Relaxed point defects in Y3O4F (Cmc21)

Each is one defect in a periodic cell, named by the atoms that it adds and removes. Nearby atoms may have rearranged, and its site needn't be the most stable one. Unless it was free, the lattice is the bulk crystal's, which may come from another functional.

One interstitial H atom (F10HO40Y30, atomic moments summing to 0.4 μB), loosely relaxed in r2SCAN:
81
Lattice="0 0 -11.2972 0 11.314 0 10.5317 5.657 0" pbc="T T T"
Y 2.082 3.893 -10.652
Y 4.192 9.548 -10.653
Y 8.41 9.542 -10.65
Y 10.514 15.202 -10.651
Y 6.295 3.894 -10.647
O 4.191 3.142 -10.459
O 2.088 8.816 -10.496
O 6.298 8.821 -10.492
O 10.516 8.817 -10.493
O 8.4 14.481 -10.489
F 2.095 6.078 -9.975
F 6.296 6.077 -9.969
F 10.426 6.074 -9.979
F 4.362 11.733 -9.99
F 8.451 11.731 -9.959
O 2.092 3.043 -8.496
O 4.196 8.651 -8.478
O 8.412 8.658 -8.482
O 6.294 14.331 -8.489
O 10.505 14.295 -8.482
Y 2.085 7.801 -8.422
Y 6.304 7.798 -8.421
Y 10.53 7.786 -8.414
Y 4.176 13.424 -8.435
Y 8.39 13.472 -8.426
O 2.073 6.243 -6.897
O 6.269 6.246 -6.892
O 10.339 6.264 -6.876
O 5.146 11.905 -6.877
H 6.13 11.906 -6.868
O 8.159 11.91 -6.887
O 4.189 3.376 -6.555
O 6.295 9.087 -6.556
Y 2.093 4.132 -6.503
Y 6.295 4.136 -6.506
O 2.083 9.065 -6.547
O 10.518 9.105 -6.55
Y 4.179 9.818 -6.53
Y 8.399 9.785 -6.503
O 8.408 14.748 -6.549
Y 10.521 15.472 -6.511
Y 2.084 7.42 -5.014
Y 6.292 7.43 -5.012
Y 10.507 7.425 -5.007
Y 4.202 13.099 -4.969
Y 8.397 13.096 -4.993
O 4.191 8.184 -4.876
O 2.087 2.502 -4.824
O 8.397 8.16 -4.841
O 6.302 13.835 -4.816
O 10.506 13.796 -4.85
F 4.131 10.914 -4.379
F 2.118 5.24 -4.315
F 6.288 5.251 -4.313
F 8.488 10.907 -4.325
F 10.527 16.551 -4.316
O 4.199 2.647 -2.853
Y 2.077 3.511 -2.767
Y 6.308 3.527 -2.761
O 2.089 8.312 -2.842
O 6.291 8.328 -2.841
O 10.508 8.319 -2.829
Y 4.184 9.172 -2.782
Y 8.407 9.171 -2.771
O 8.406 13.979 -2.83
Y 10.518 14.822 -2.775
O 4.175 10.719 -1.256
O 2.089 5.06 -1.244
O 6.29 5.068 -1.235
O 8.391 10.719 -1.239
O 10.524 16.368 -1.244
O 2.093 2.212 -0.9
Y 2.088 7.172 -0.856
Y 6.297 7.182 -0.856
Y 10.51 7.167 -0.851
O 4.191 7.883 -0.913
O 8.404 7.875 -0.906
Y 4.2 12.825 -0.852
O 6.299 13.538 -0.902
O 10.512 13.528 -0.903
Y 8.408 12.83 -0.848

One interstitial H atom (F24HO96Y72, charge +1), relaxed in r2SCAN:
193
Lattice="0 11.314 11.2972 0 11.314 -11.2972 -12.6381 0 11.2972" pbc="T T T"
F -0.002 11.729 -9.97
O 0.001 8.648 -8.481
Y -0.003 13.455 -8.42
O -0.019 11.906 -6.894
O -2.108 9.11 -6.55
O -0.007 14.75 -6.549
Y -2.101 7.42 -5.006
Y -4.225 13.083 -4.995
Y -0.004 13.071 -5.007
O -2.119 13.784 -4.85
F -4.133 10.895 -4.335
O -2.103 8.307 -2.835
Y -4.201 9.164 -2.77
O -4.214 13.97 -2.836
O -0.003 13.962 -2.836
Y -2.104 14.815 -2.771
O -8.416 10.724 -1.269
O -2.104 5.05 -1.241
O -4.214 10.715 -1.248
O 0.001 10.71 -1.242
O -2.105 16.365 -1.246
Y -6.32 7.179 -0.863
Y -2.108 7.164 -0.851
O -4.215 7.873 -0.905
O -0.001 7.868 -0.895
Y -0.004 12.82 -0.852
O -6.319 13.532 -0.899
O -2.107 13.525 -0.898
Y -2.109 18.479 -0.851
O -0.002 19.183 -0.901
Y -0.002 1.507 -0.849
Y -8.424 12.832 -0.839
Y -4.211 12.824 -0.845
Y -2.105 3.884 0.643
Y -8.427 9.549 0.634
Y -4.214 9.544 0.642
Y -0.007 9.542 0.643
Y -2.109 15.201 0.642
Y -0.001 20.856 0.643
Y -6.317 15.2 0.652
O -4.216 3.169 0.81
O -0.003 3.164 0.809
O -10.53 8.821 0.801
O -6.324 8.825 0.8
O -2.11 8.82 0.807
O -8.427 14.482 0.808
O -4.212 14.48 0.81
O 0 14.482 0.81
O -2.106 20.135 0.81
F -6.327 6.084 1.317
F -2.12 6.068 1.332
F -8.437 11.733 1.317
F -4.213 11.73 1.327
F -0.016 11.731 1.333
F -6.323 17.385 1.336
F -2.115 17.386 1.331
O -6.327 3.035 2.803
O -2.12 2.974 2.823
O -4.218 8.65 2.814
O -0.003 8.649 2.821
O -8.427 8.658 2.807
O -10.535 14.306 2.816
O -6.319 14.304 2.816
O -2.101 14.304 2.82
O -4.214 19.967 2.825
Y -4.228 2.157 2.871
Y -10.53 7.802 2.875
Y -6.324 7.806 2.874
Y -2.113 7.799 2.876
Y -8.428 13.457 2.878
Y -4.209 13.456 2.879
Y -0.004 13.461 2.875
Y -6.303 19.099 2.874
Y -2.104 19.117 2.878
O -4.505 0.595 4.404
O -10.51 6.242 4.401
O -6.334 6.249 4.403
O -2.114 6.247 4.404
O -8.429 11.908 4.403
O -4.202 11.907 4.404
O -10.546 17.568 4.408
O -6.302 17.558 4.409
O -2.098 17.568 4.406
O -10.53 9.088 4.747
O -6.324 9.093 4.747
O -2.114 9.094 4.748
O -8.429 14.752 4.748
O -4.208 14.751 4.75
O -8.428 3.375 4.75
O -4.224 3.435 4.751
Y -6.319 4.149 4.804
Y -2.111 4.137 4.796
Y -12.633 9.794 4.797
Y -8.428 9.798 4.795
Y -4.219 9.796 4.797
Y -0.014 9.794 4.798
Y -6.317 15.445 4.796
Y -10.538 15.45 4.795
Y -2.104 15.455 4.799
O -6.316 20.386 4.762
Y -4.217 21.104 4.8
Y -10.529 7.418 6.291
Y -6.325 7.425 6.293
Y -2.116 7.415 6.291
Y -8.428 13.073 6.288
Y -4.21 13.072 6.29
Y -0.002 13.074 6.294
Y -10.556 18.721 6.296
Y -6.297 18.708 6.304
Y -8.406 1.812 6.386
O -8.423 19.442 6.442
O -6.322 2.501 6.481
O -12.636 8.138 6.455
O -8.428 8.147 6.463
O -4.218 8.14 6.458
O -0.006 8.14 6.452
O -10.536 13.797 6.455
O -6.319 13.793 6.456
O -2.101 13.794 6.454
O -4.211 19.457 6.454
F -10.529 5.219 6.969
F -6.334 5.234 6.976
F -2.121 5.224 6.973
F -12.636 10.886 6.976
F -8.438 10.89 6.982
F -4.216 10.887 6.977
F -0.04 10.889 6.974
F -10.551 16.543 6.977
F -6.315 16.534 6.978
F -2.11 16.546 6.977
O -8.42 2.669 8.457
Y -10.55 3.512 8.538
O -10.53 8.306 8.465
O -6.324 8.311 8.466
O -2.112 8.306 8.462
Y -12.636 9.159 8.527
Y -8.427 9.166 8.533
Y -4.216 9.161 8.528
Y -0.013 9.161 8.527
O -8.428 13.959 8.466
O -4.212 13.962 8.463
Y -10.537 14.812 8.523
Y -6.317 14.808 8.522
Y -2.108 14.817 8.527
O -10.535 19.626 8.453
O -6.323 19.642 8.451
Y -8.436 20.48 8.522
Y -6.298 3.527 8.551
O -10.539 16.369 10.047
O -6.306 16.378 10.035
O -10.537 5.056 10.055
O -6.307 5.065 10.066
O -8.414 10.716 10.076
O -4.215 10.712 10.059
O 0.001 10.711 10.052
O -10.531 2.214 10.394
Y -10.535 7.17 10.449
O -8.428 7.877 10.41
O -4.214 7.872 10.404
Y -8.428 12.827 10.44
Y -4.21 12.821 10.444
O -10.532 13.529 10.405
O -6.321 13.53 10.406
O -2.106 13.524 10.399
Y -10.535 18.484 10.44
O -8.429 19.196 10.379
Y -6.32 7.177 10.451
Y -10.536 3.885 11.944
Y -8.428 9.54 11.95
Y -4.209 9.544 11.942
Y -10.551 15.211 11.925
Y -6.298 15.226 11.914
O -10.533 8.824 12.114
O -6.32 8.825 12.116
O -8.419 14.507 12.106
F -10.546 6.071 12.63
F -4.176 11.734 12.638
F -10.539 17.387 12.621
F -8.49 11.741 12.686
O -8.424 8.638 14.138
Y -8.406 13.545 14.1
O -10.514 14.297 14.112
Y -10.548 7.795 14.171
O -12.581 11.908 15.7
O -7.807 11.877 15.674
H -6.825 11.868 15.658
O -10.532 9.108 16.048
O -12.628 14.752 16.048
Y -8.415 9.685 16.123
Y -10.531 15.45 16.096
O -10.515 13.777 17.752
F -8.572 10.909 18.18
O -12.636 13.968 19.757

One interstitial H atom (F24HO96Y72, charge -1), relaxed in r2SCAN:
193
Lattice="0 11.314 11.2972 0 11.314 -11.2972 -12.6381 0 11.2972" pbc="T T T"
O -4.2 11.91 -6.892
O -0.002 11.873 -6.884
O -2.109 9.094 -6.532
Y 0.001 9.783 -6.481
Y -2.111 7.419 -5.003
Y -4.202 13.089 -5.016
Y -0.001 13.075 -5.033
O 0 8.127 -4.824
O -2.099 13.805 -4.846
F -4.214 10.897 -4.315
F -0.005 10.889 -4.304
O -2.112 8.319 -2.83
Y -4.221 9.161 -2.768
Y -0.001 9.159 -2.766
O -4.206 13.977 -2.839
O -0.001 13.969 -2.838
Y -2.098 14.83 -2.776
O -2.097 5.071 -1.251
O -8.47 10.718 -1.252
O -4.218 10.716 -1.246
O 0 10.715 -1.242
O -2.082 16.382 -1.243
O -4.222 7.873 -0.895
O -0.001 7.873 -0.893
Y -8.44 12.83 -0.855
Y -4.215 12.831 -0.858
Y -0.002 12.829 -0.858
O -6.32 13.532 -0.912
O -2.107 13.531 -0.904
Y -6.336 7.177 -0.846
Y -2.111 7.173 -0.849
Y -2.076 18.507 -0.825
Y -2.097 3.882 0.64
Y -4.225 9.549 0.643
Y -0.002 9.548 0.644
Y -6.327 15.199 0.637
Y -2.105 15.205 0.635
Y -8.457 9.573 0.651
O -4.211 3.171 0.797
O -10.537 8.803 0.822
O -6.333 8.83 0.807
O -2.112 8.834 0.808
O -8.429 14.479 0.796
O -4.214 14.485 0.8
O -0.001 14.479 0.804
O -2.096 20.137 0.824
F -1.097 0.453 1.263
F -6.336 6.077 1.332
F -2.116 6.081 1.328
F -8.141 11.742 1.309
F -4.194 11.737 1.325
F -0.012 11.734 1.329
H -11.348 11.765 1.299
F -6.326 17.391 1.332
F -2.101 17.384 1.342
O -6.313 3 2.809
O -2.106 2.993 2.795
O -12.636 8.673 2.837
O -8.43 8.665 2.825
O -4.215 8.658 2.817
O -0.001 8.66 2.815
Y -12.625 13.297 2.769
O -10.527 14.329 2.801
O -6.328 14.314 2.809
O -2.11 14.312 2.812
O -4.209 19.976 2.824
Y -4.192 2.135 2.86
Y -10.542 7.815 2.875
Y -6.328 7.817 2.875
Y -2.106 7.807 2.878
Y -8.451 13.441 2.857
Y -4.222 13.468 2.872
Y -0.003 13.467 2.877
Y -6.313 19.129 2.877
Y -2.094 19.132 2.874
O -10.532 6.257 4.405
O -6.313 6.261 4.401
O -2.083 6.25 4.397
O -8.44 11.908 4.408
O -4.211 11.914 4.4
O 0.001 11.913 4.4
O -10.547 17.568 4.398
O -6.322 17.573 4.402
O -2.101 17.572 4.405
O -8.421 3.447 4.742
O -4.201 3.44 4.736
O -2.106 9.1 4.748
O -12.635 14.693 4.697
O -8.436 14.749 4.737
O -4.22 14.761 4.743
O -0.002 14.76 4.745
Y -6.307 4.143 4.785
Y -2.074 4.12 4.755
O -10.528 9.091 4.768
O -6.318 9.104 4.754
Y -8.429 9.801 4.803
Y -4.211 9.802 4.799
Y -0.001 9.802 4.802
Y -10.559 15.439 4.761
Y -6.335 15.455 4.785
Y -2.109 15.46 4.792
O -6.32 20.417 4.754
Y -4.21 21.117 4.802
Y -8.423 1.773 6.288
Y -10.527 7.419 6.295
Y -6.312 7.425 6.291
Y -2.097 7.417 6.289
Y -8.435 13.087 6.282
Y -4.215 13.087 6.288
Y -0.001 13.081 6.297
Y -10.54 18.732 6.289
Y -6.327 18.738 6.291
O -6.312 2.492 6.447
O -6.325 13.806 6.45
O -2.109 13.802 6.445
O -8.418 8.141 6.465
O -4.205 8.143 6.456
O 0 8.148 6.457
O -10.538 13.803 6.454
O -8.432 19.458 6.455
O -4.219 19.455 6.463
F -10.534 5.238 6.965
F -6.316 5.239 6.971
F -2.082 5.232 6.967
F -8.433 10.896 6.985
F -4.213 10.894 6.975
F -0.009 10.892 6.97
F -10.565 16.547 6.97
F -6.343 16.552 6.973
F -2.115 16.551 6.969
O -8.419 2.662 8.447
Y -10.542 3.512 8.522
Y -6.319 3.508 8.521
O -10.527 8.322 8.467
O -6.307 8.316 8.465
O -2.097 8.308 8.465
Y -8.417 9.162 8.529
Y -4.193 9.16 8.531
O -8.431 13.977 8.46
O -4.217 13.974 8.451
O 0 13.967 8.457
Y -10.541 14.827 8.522
Y -6.32 14.822 8.523
Y -2.093 14.821 8.526
O -10.539 19.619 8.462
O -6.33 19.631 8.465
Y -8.444 20.475 8.532
O -10.533 5.077 10.042
O -6.313 5.062 10.05
O -4.172 10.717 10.046
O -8.415 10.716 10.053
O -10.55 16.378 10.055
O -6.323 16.377 10.05
O -10.524 2.26 10.356
Y -10.528 7.176 10.448
O -8.417 7.875 10.402
O -4.199 7.877 10.406
Y -8.424 12.831 10.439
Y -4.197 12.831 10.442
O -10.533 13.526 10.394
O -6.317 13.531 10.389
O -2.108 13.561 10.369
O -12.636 19.238 10.427
O -8.438 19.195 10.405
Y -12.631 1.5 10.514
Y -6.305 7.175 10.451
Y -10.557 18.502 10.47
Y -10.535 3.887 11.934
Y -8.415 9.549 11.941
Y -4.184 9.565 11.946
Y -10.535 15.202 11.933
Y -6.314 15.201 11.934
Y -12.627 21.026 12.003
O -12.631 3.176 12.097
O -10.528 8.839 12.106
O -6.306 8.83 12.105
O -8.426 14.482 12.097
F -10.528 6.086 12.623
F -8.441 11.736 12.624
F -4.393 11.74 12.611
F -10.547 17.377 12.641
O -8.424 8.659 14.114
O -10.531 14.309 14.109
Y -10.533 7.809 14.175
Y -8.42 13.468 14.17
O -8.426 11.914 15.697
O -10.533 9.102 16.045
Y -8.428 9.803 16.097
Y -10.532 15.459 16.088
O -10.531 13.802 17.741
F -8.432 10.895 18.271
Y -12.635 9.173 19.846
O -12.607 10.73 21.342
